Relaxed structures: C2/m Lu2Si2O7(110) on Pm-3m PbTiO3(100)

3 cells of Lu2Si2O7(110) on 5 of PbTiO3(100), with [1-10] along [011]; the film is strained by +3.7% and −3.3% in the plane and −0.9% along its normal. The learned potential PET-MAD placed the film on the substrate, for up to three pairs of terminations. DFT then relaxed up to 6 Å on each side of the interface, with the rest of the substrate held and the rest of the film rigid, and the same atoms of each slab alone.

The interface (24 Lu, 159 O, 25 Pb, 24 Si and 25 Ti atoms), relaxed in r2SCAN+rVV10:
257
Lattice="3.9296 3.9296 0 -11.7887 7.8592 0 0 0 53.76" pbc="T T F"
O -2.101 1.958 7.175
O 1.829 1.958 7.175
Pb -3.491 3.977 7.19
Pb 0.438 3.977 7.19
O -6.03 5.887 7.175
O -2.101 5.888 7.175
Pb -11.351 7.907 7.19
Pb -7.421 7.907 7.19
Pb -3.491 7.907 7.19
O -6.03 9.817 7.175
Ti -1.837 1.986 9.05
Ti -5.766 5.916 9.05
Ti -1.836 5.916 9.05
Ti -9.696 9.846 9.05
Ti -5.766 9.846 9.05
O -0.039 1.934 9.097
O -2.087 3.921 9.059
O 1.842 3.921 9.059
O -7.899 5.864 9.097
O -3.969 5.864 9.097
O -0.039 5.864 9.097
O -9.947 7.851 9.059
O -6.017 7.851 9.059
O -2.087 7.851 9.059
O -7.899 9.793 9.097
O -2.051 1.951 11.072
O 1.879 1.951 11.072
Pb -3.72 3.962 11.104
Pb 0.21 3.962 11.104
O -5.98 5.88 11.072
O -2.051 5.88 11.072
Pb -11.579 7.891 11.104
Pb -7.649 7.891 11.104
Pb -3.72 7.891 11.104
O -5.981 9.81 11.072
Ti -1.965 1.965 13.033
O 0 1.965 13.033
Ti 1.965 1.965 13.033
O -5.894 3.93 13.033
O -1.965 3.93 13.033
O 1.965 3.93 13.033
O -7.859 5.894 13.033
Ti -5.894 5.894 13.033
O -3.93 5.894 13.033
Ti -1.965 5.894 13.033
O 0 5.894 13.033
O -9.824 7.859 13.033
O -5.894 7.859 13.033
O -7.859 9.824 13.033
Ti -5.894 9.824 13.033
Pb 0 0 14.998
O -1.965 1.965 14.998
O 1.965 1.965 14.998
Pb -3.93 3.93 14.998
Pb 0 3.93 14.998
O -5.894 5.894 14.998
O -1.965 5.894 14.998
Pb -7.859 7.859 14.998
Pb -3.93 7.859 14.998
O -5.894 9.824 14.998
Ti -1.965 1.965 16.962
O 0 1.965 16.962
Ti 1.965 1.965 16.962
O -5.894 3.93 16.962
O -1.965 3.93 16.962
O 1.965 3.93 16.962
O -7.859 5.894 16.962
Ti -5.894 5.894 16.962
O -3.93 5.894 16.962
Ti -1.965 5.894 16.962
O 0 5.894 16.962
O -9.824 7.859 16.962
O -5.894 7.859 16.962
O -7.859 9.824 16.962
Ti -5.894 9.824 16.962
Pb 0 0 18.927
O -1.965 1.965 18.927
O 1.965 1.965 18.927
Pb -3.93 3.93 18.927
Pb 0 3.93 18.927
O -5.894 5.894 18.927
O -1.965 5.894 18.927
Pb -7.859 7.859 18.927
Pb -3.93 7.859 18.927
O -5.894 9.824 18.927
O -7.846 9.942 20.732
O -2.044 3.94 20.802
O -4 5.902 20.82
O -5.952 7.87 20.847
Ti -1.842 1.982 20.88
O 0.012 2.048 20.933
O 1.945 4.022 20.883
Ti -5.87 5.759 20.876
Ti -1.941 5.806 20.877
O -7.907 5.926 20.925
O -2.071 7.838 20.927
O -9.789 7.936 20.95
Ti -5.874 9.719 20.868
Ti -9.726 9.825 20.884
O -0.088 5.927 20.974
Pb -4.033 7.574 22.845
Pb -7.864 7.719 22.756
O -9.494 10.02 22.832
O -2.004 2.158 22.899
Pb 0.317 4.082 22.942
O -2.305 5.706 22.941
O -5.88 5.936 22.86
Pb -11.583 7.761 22.853
O -6.109 9.763 22.855
Pb -3.856 3.734 23.075
O 0.269 2.172 24.418
O -7.947 6.069 24.446
O -9.791 8.024 24.64
Ti -1.463 1.987 24.748
Ti -6.152 5.575 24.737
O 2.185 4.162 24.821
Ti -2.06 5.77 24.84
O -0.323 5.778 24.793
O -2.408 7.707 24.761
Ti -5.8 9.669 24.8
Ti -9.612 9.767 24.756
O -2.222 3.791 25.149
O -4.368 5.695 25.11
O -7.723 9.98 25.13
O -5.671 7.933 25.206
O -9.494 6.364 26.706
O 2.057 2.229 26.78
O -0.665 2.314 26.792
O -6.722 5.969 26.798
O -2.649 5.935 26.873
Lu -4.717 6.747 27.027
Lu -7.646 10.719 27.175
Lu -2.308 3.544 27.311
O -4.274 3.206 27.408
Si -8.151 6.08 27.598
Si 0.696 2.202 27.681
Si -1.566 6.367 28.015
O -4.522 8.552 28.281
O 0.617 0.705 28.354
O -1.386 4.902 28.682
O -8.117 7.291 28.693
O 0.871 3.389 28.791
O -4.784 5.89 29.109
O -2.207 7.382 29.115
O -7.364 9.841 29.093
O -2.152 2.078 29.185
Si -7.717 8.417 29.827
Si 1.395 4.568 29.858
Si -5.212 4.574 29.964
Lu -4.323 7.813 30.344
Lu -10.957 7.837 30.389
Lu -1.734 3.913 30.509
O -3.931 3.846 30.639
O 2.643 3.867 30.652
O -6.478 7.804 30.666
O -9.01 8.624 30.8
O 0.201 4.681 30.975
O -6.399 4.761 31.052
O 0.566 1.733 31.873
O -2.053 5.662 31.873
O -4.673 9.592 31.873
O -1.954 2.412 31.97
O -4.574 6.342 31.97
O -7.194 10.272 31.97
Lu -6.67 6.383 32.351
Lu -0.121 6.383 32.351
Lu -9.29 10.312 32.351
Si -0.725 1.85 32.852
Si -3.345 5.78 32.852
Si -5.965 9.709 32.852
O -3.628 4.35 33.58
O 2.921 4.35 33.58
O -6.248 8.28 33.58
O -0.444 3.008 33.972
O -9.613 6.937 33.972
O -3.064 6.937 33.972
O -6.428 5.599 34.358
O 0.121 5.599 34.358
O -9.048 9.529 34.358
Si -0.16 4.17 35.088
Si -9.329 8.1 35.088
Si -2.78 8.1 35.088
Lu -3.385 3.567 35.588
Lu 3.165 3.567 35.588
Lu -6.004 7.496 35.588
O 1.068 3.607 35.97
O -8.101 7.537 35.97
O -1.552 7.537 35.97
O -1.453 4.292 36.065
O -10.622 8.221 36.065
O -4.073 8.221 36.065
O -1.036 1.386 37.066
O -3.656 5.316 37.066
O -6.276 9.245 37.066
O -6.177 5.996 37.162
O 0.373 5.996 37.162
O -8.796 9.925 37.162
Lu 0.896 2.107 37.544
Lu -8.273 6.037 37.544
Lu -1.724 6.037 37.544
Si -4.948 5.434 38.044
Si 1.602 5.433 38.044
Si -7.567 9.363 38.044
O -5.231 4.004 38.772
O 1.318 4.004 38.772
O -7.851 7.934 38.772
O -2.047 2.661 39.165
O -4.667 6.591 39.165
O -7.287 10.521 39.165
O 1.138 1.323 39.55
O -1.482 5.253 39.55
O -4.101 9.182 39.55
Si -1.763 3.824 40.281
Si -10.932 7.753 40.281
Si -4.383 7.753 40.281
Lu 1.562 3.22 40.781
Lu -7.607 7.15 40.781
Lu -1.058 7.15 40.781
O -0.535 3.261 41.163
O -9.704 7.191 41.163
O -3.155 7.19 41.163
O -3.056 3.945 41.257
O 3.493 3.945 41.257
O -5.676 7.875 41.257
O -5.285 4.906 42.231
O 1.264 4.906 42.231
O -7.905 8.835 42.231
O 1.423 1.841 42.502
O -7.746 5.771 42.502
O -1.197 5.771 42.502
Lu -0.736 1.733 42.756
Lu -3.355 5.662 42.756
Lu -5.975 9.592 42.756
Si -6.499 5.111 43.292
Si 0.05 5.111 43.292
Si -9.118 9.041 43.292
O -0.392 3.689 43.973
O -9.561 7.619 43.973
O -3.011 7.619 43.973
O -3.286 2.255 44.377
O -5.905 6.184 44.377
O -8.525 10.114 44.377
O -0.645 0.964 44.786
O -3.265 4.893 44.786
O -5.884 8.823 44.786
Si -3.411 3.42 45.567
Si 3.139 3.42 45.567
Si -6.03 7.35 45.567
Lu -0.247 2.768 45.858
Lu -9.416 6.698 45.858
Lu -2.866 6.698 45.858
O -4.841 3.279 46.273
O 1.709 3.279 46.273
O -7.46 7.208 46.273
O -2.11 3.373 46.52
O -4.729 7.303 46.52
O -7.349 11.232 46.52

The strained slab of C2/m Lu2Si2O7(110) alone (24 Lu, 84 O and 24 Si atoms), relaxed in r2SCAN+rVV10:
132
Lattice="3.9296 3.9296 0 -11.7887 7.8592 0 0 0 33.6" pbc="T T F"
O -0.412 2.302 6.908
O -3.031 6.231 6.909
O -5.651 10.161 6.908
O 2.315 2.4 7.165
O -6.854 6.331 7.166
O -0.305 6.331 7.166
Lu -2.275 2.913 7.549
Lu -4.895 6.842 7.549
Lu -7.514 10.772 7.549
Si 0.883 2.246 7.87
Si -8.286 6.176 7.87
Si -1.736 6.176 7.87
O 0.743 0.768 8.634
O -1.877 4.698 8.634
O -4.497 8.627 8.634
O 0.753 3.413 9.049
O -8.418 7.343 9.05
O -1.869 7.343 9.05
O -2.136 1.99 9.42
O -4.756 5.92 9.42
O -7.376 9.849 9.42
Si -5.187 4.499 10.117
Si 1.363 4.5 10.117
Si -7.806 8.429 10.117
Lu -1.78 3.932 10.653
Lu -10.949 7.862 10.653
Lu -4.4 7.862 10.653
O -3.929 3.837 10.895
O 2.621 3.836 10.895
O -6.548 7.766 10.895
O -6.413 4.712 11.165
O 0.137 4.712 11.165
O -9.032 8.642 11.165
O 0.546 1.727 12.108
O -2.074 5.657 12.108
O -4.694 9.586 12.108
O -1.975 2.407 12.204
O -4.594 6.336 12.204
O -7.214 10.266 12.204
Lu -6.691 6.377 12.586
Lu -0.142 6.377 12.586
Lu -9.311 10.307 12.586
Si -0.746 1.845 13.086
Si -3.365 5.774 13.086
Si -5.985 9.704 13.086
O -3.649 4.345 13.815
O 2.901 4.345 13.815
O -6.268 8.274 13.815
O -0.465 3.002 14.207
O -9.634 6.932 14.207
O -3.085 6.932 14.207
O -6.449 5.594 14.592
O 0.101 5.594 14.592
O -9.069 9.523 14.592
Si -0.181 4.164 15.323
Si -9.35 8.094 15.323
Si -2.801 8.094 15.323
Lu -3.405 3.561 15.823
Lu 3.144 3.561 15.823
Lu -6.025 7.491 15.823
O 1.047 3.602 16.205
O -8.122 7.531 16.205
O -1.572 7.531 16.205
O -1.474 4.286 16.299
O -10.643 8.216 16.299
O -4.094 8.216 16.299
O -1.057 1.381 17.3
O -3.677 5.31 17.3
O -6.296 9.24 17.3
O -6.197 5.99 17.396
O 0.352 5.99 17.396
O -8.817 9.919 17.396
Lu 0.875 2.101 17.778
Lu -8.294 6.031 17.778
Lu -1.744 6.031 17.778
Si -4.968 5.428 18.279
Si 1.581 5.428 18.279
Si -7.588 9.357 18.279
O -5.252 3.998 19.007
O 1.298 3.998 19.007
O -7.871 7.928 19.007
O -2.068 2.656 19.399
O -4.687 6.585 19.399
O -7.307 10.515 19.399
O 1.117 1.318 19.785
O -1.502 5.247 19.785
O -4.122 9.177 19.785
Si -1.784 3.818 20.515
Si -10.953 7.747 20.515
Si -4.404 7.747 20.515
Lu 1.541 3.215 21.015
Lu -7.628 7.144 21.015
Lu -1.078 7.144 21.015
O -0.555 3.255 21.397
O -9.725 7.185 21.397
O -3.175 7.185 21.397
O -3.077 3.939 21.492
O 3.473 3.939 21.492
O -5.696 7.869 21.492
O -5.306 4.9 22.466
O 1.243 4.9 22.466
O -7.926 8.83 22.466
O 1.402 1.835 22.736
O -7.767 5.765 22.736
O -1.218 5.765 22.736
Lu -0.756 1.727 22.99
Lu -3.376 5.657 22.99
Lu -5.996 9.586 22.99
Si -6.519 5.105 23.527
Si 0.03 5.105 23.527
Si -9.139 9.035 23.527
O -0.412 3.684 24.207
O -9.581 7.613 24.207
O -3.032 7.613 24.207
O -3.306 2.249 24.612
O -5.926 6.179 24.612
O -8.546 10.108 24.612
O -0.665 0.958 25.021
O -3.285 4.888 25.021
O -5.905 8.817 25.021
Si -3.431 3.414 25.802
Si 3.118 3.414 25.802
Si -6.051 7.344 25.802
Lu -0.267 2.762 26.092
Lu -9.436 6.692 26.092
Lu -2.887 6.692 26.092
O -4.861 3.273 26.507
O 1.688 3.273 26.507
O -7.481 7.202 26.507
O -2.13 3.367 26.754
O -4.75 7.297 26.754
O -7.37 11.226 26.754

The interface (24 Lu, 159 O, 25 Pb, 24 Si and 25 Ti atoms), relaxed in r2SCAN+rVV10:
257
Lattice="3.9296 3.9296 0 -11.7887 7.8592 0 0 0 53.76" pbc="T T F"
O 0.057 2.022 6.943
O -5.832 3.98 6.947
O -1.902 3.98 6.947
O 2.028 3.98 6.947
O -7.802 5.951 6.943
O -3.872 5.951 6.943
O 0.057 5.951 6.943
O -9.761 7.91 6.947
O -5.832 7.91 6.947
O -7.802 9.881 6.943
Ti -2.044 1.895 7.087
Ti 1.885 1.895 7.087
Ti -5.974 5.824 7.087
Ti -2.044 5.824 7.087
Ti -5.974 9.754 7.087
Pb -4.052 3.828 8.779
Pb -0.123 3.828 8.779
Pb 3.807 3.828 8.779
Pb -7.982 7.758 8.779
Pb -4.052 7.758 8.779
O -1.912 2.011 8.912
O -5.841 5.941 8.912
O -1.912 5.941 8.912
O -9.771 9.871 8.912
O -5.841 9.871 8.912
Ti -2.035 1.903 10.932
Ti 1.895 1.903 10.932
O 0.043 2.012 10.91
O -5.838 3.965 10.912
O -1.908 3.965 10.912
O 2.021 3.965 10.912
Ti -5.965 5.833 10.932
Ti -2.035 5.833 10.932
O -7.817 5.941 10.91
O -3.887 5.941 10.91
O 0.042 5.941 10.91
O -9.768 7.894 10.912
O -5.838 7.894 10.912
Ti -5.965 9.762 10.932
O -7.817 9.871 10.91
Pb 0 0 12.852
O -1.965 1.965 12.852
O 1.965 1.965 12.852
Pb -3.93 3.93 12.852
Pb 0 3.93 12.852
O -5.894 5.894 12.852
O -1.965 5.894 12.852
Pb -7.859 7.859 12.852
Pb -3.93 7.859 12.852
O -5.894 9.824 12.852
Ti -1.965 1.965 14.817
O 0 1.965 14.817
Ti 1.965 1.965 14.817
O -5.894 3.93 14.817
O -1.965 3.93 14.817
O 1.965 3.93 14.817
O -7.859 5.894 14.817
Ti -5.894 5.894 14.817
O -3.93 5.894 14.817
Ti -1.965 5.894 14.817
O 0 5.894 14.817
O -9.824 7.859 14.817
O -5.894 7.859 14.817
O -7.859 9.824 14.817
Ti -5.894 9.824 14.817
Pb 0 0 16.782
O -1.965 1.965 16.782
O 1.965 1.965 16.782
Pb -3.93 3.93 16.782
Pb 0 3.93 16.782
O -5.894 5.894 16.782
O -1.965 5.894 16.782
Pb -7.859 7.859 16.782
Pb -3.93 7.859 16.782
O -5.894 9.824 16.782
Ti -1.965 1.965 18.747
O 0 1.965 18.747
Ti 1.965 1.965 18.747
O -5.894 3.93 18.747
O -1.965 3.93 18.747
O 1.965 3.93 18.747
O -7.859 5.894 18.747
Ti -5.894 5.894 18.747
O -3.93 5.894 18.747
Ti -1.965 5.894 18.747
O 0 5.894 18.747
O -9.824 7.859 18.747
O -5.894 7.859 18.747
O -7.859 9.824 18.747
Ti -5.894 9.824 18.747
O -1.919 1.936 20.688
Pb -0.125 3.863 20.658
Pb 3.764 3.892 20.733
Pb -4.077 4.06 20.657
O -5.841 5.821 20.691
O -1.951 5.824 20.707
Pb -8.015 7.915 20.715
Pb -4.057 8.103 20.716
O -9.684 9.806 20.739
O -5.824 9.863 20.743
Ti -2.054 5.915 22.537
O 0.036 1.92 22.614
O -7.788 5.835 22.613
Ti -2.122 2.011 22.716
O -1.955 3.884 22.668
O 2.092 3.903 22.666
O -3.921 5.724 22.682
Ti -5.912 6.053 22.72
O -2.007 7.732 22.676
O -5.817 7.902 22.741
Ti 1.814 1.972 22.751
O -0.068 5.781 22.759
O -9.598 7.89 22.812
O -7.688 9.915 22.918
Ti -5.849 9.898 22.918
O -1.861 1.924 24.537
O -5.869 5.716 24.52
Pb 3.398 3.939 24.606
Pb -0.347 4.078 24.58
Pb -4.099 4.165 24.645
Pb -3.714 8.062 24.563
O 2.009 2.069 24.66
Pb -8.086 8.168 24.715
O -5.417 9.823 24.87
O -2.219 5.524 25.083
O -0.345 4.707 26.942
O -7.114 4.871 26.93
O -9.598 8.238 27.017
O -4.367 4.841 27.091
O 2.366 4.64 27.209
O -7.039 8.935 27.153
Lu -5.097 9.629 27.247
Lu -2.318 5.395 27.287
Lu 0.376 1.333 27.506
Si 0.923 4.597 27.927
Si -5.79 4.706 27.861
Si -8.325 8.561 28.013
O -1.972 7.111 28.503
O 0.71 3.109 28.618
O -8.262 7.105 28.71
O 0.796 5.796 29.024
O -5.835 5.795 29.071
O -8.6 9.756 29.092
O -2.173 4.41 29.3
O -4.891 8.377 29.282
O 0.427 0.44 29.386
Si -5.236 6.978 30.049
Si -2.589 3.027 30.061
Si -7.87 10.837 30.125
Lu -1.855 6.323 30.547
Lu 0.791 2.395 30.648
Lu -8.338 6.261 30.622
O -3.975 6.302 30.843
O -6.599 10.159 30.839
O -1.353 2.346 30.874
O -3.863 3.22 31.057
O -6.453 7.132 31.133
O 2.703 3.193 31.172
O -6.061 4.128 32.064
O 0.488 4.128 32.064
O -8.681 8.058 32.064
O 0.587 0.879 32.16
O -2.033 4.808 32.16
O -4.652 8.738 32.16
Lu -4.129 4.849 32.542
Lu 2.42 4.849 32.542
Lu -6.749 8.779 32.542
Si -0.804 4.246 33.043
Si -9.973 8.176 33.043
Si -3.423 8.176 33.043
O -1.087 2.817 33.771
O -3.707 6.746 33.771
O -6.326 10.676 33.771
O -7.072 5.404 34.163
O -0.523 5.404 34.163
O -9.692 9.333 34.163
O -3.887 4.066 34.549
O 2.662 4.065 34.549
O -6.507 7.995 34.549
Si 2.381 2.636 35.279
Si -6.788 6.566 35.279
Si -0.239 6.566 35.279
Lu -0.843 2.033 35.779
Lu -3.463 5.962 35.779
Lu -6.083 9.892 35.779
O -2.94 2.074 36.161
O -5.56 6.003 36.161
O -8.18 9.933 36.161
O 1.088 2.758 36.256
O -8.081 6.687 36.256
O -1.532 6.687 36.256
O -1.115 3.782 37.256
O -10.284 7.712 37.256
O -3.735 7.712 37.256
O -3.635 4.462 37.353
O 2.914 4.462 37.353
O -6.255 8.391 37.353
Lu -5.732 4.503 37.735
Lu 0.817 4.503 37.735
Lu -8.352 8.432 37.735
Si -2.406 3.9 38.235
Si -11.575 7.829 38.235
Si -5.026 7.829 38.235
O -2.69 2.47 38.963
O -5.309 6.4 38.963
O -7.929 10.329 38.963
O 0.494 1.128 39.355
O -2.126 5.057 39.355
O -4.745 8.987 39.355
O -5.49 3.719 39.741
O 1.059 3.719 39.741
O -8.11 7.649 39.741
Si 0.778 2.29 40.471
Si -8.391 6.219 40.471
Si -1.842 6.219 40.471
Lu -2.446 1.686 40.972
Lu -5.066 5.616 40.972
Lu -7.686 9.546 40.972
O -0.515 2.411 41.448
O -7.163 5.657 41.354
O -0.613 5.657 41.354
O -3.135 6.341 41.448
O -9.782 9.586 41.354
O -5.754 10.271 41.448
O -2.744 3.372 42.422
O -5.364 7.301 42.422
O -7.984 11.231 42.422
O -5.205 4.237 42.693
O 1.344 4.237 42.693
O -7.825 8.167 42.693
Lu -0.814 4.128 42.947
Lu -9.983 8.058 42.947
Lu -3.434 8.058 42.947
Si -3.958 3.577 43.483
Si 2.592 3.577 43.483
Si -6.577 7.507 43.483
O 2.15 2.156 44.164
O -7.019 6.085 44.164
O -0.47 6.085 44.164
O -0.744 0.721 44.568
O -3.364 4.651 44.568
O -5.984 8.58 44.568
O -0.723 3.359 44.977
O -9.892 7.289 44.977
O -3.343 7.289 44.977
Si -0.869 1.886 45.758
Si -3.489 5.816 45.758
Si -6.109 9.745 45.758
Lu -6.874 5.164 46.048
Lu -0.325 5.164 46.048
Lu -9.494 9.093 46.048
O -2.299 1.745 46.463
O -4.919 5.674 46.463
O -7.539 9.604 46.463
O 0.432 1.839 46.711
O -2.188 5.769 46.711
O -4.808 9.698 46.711
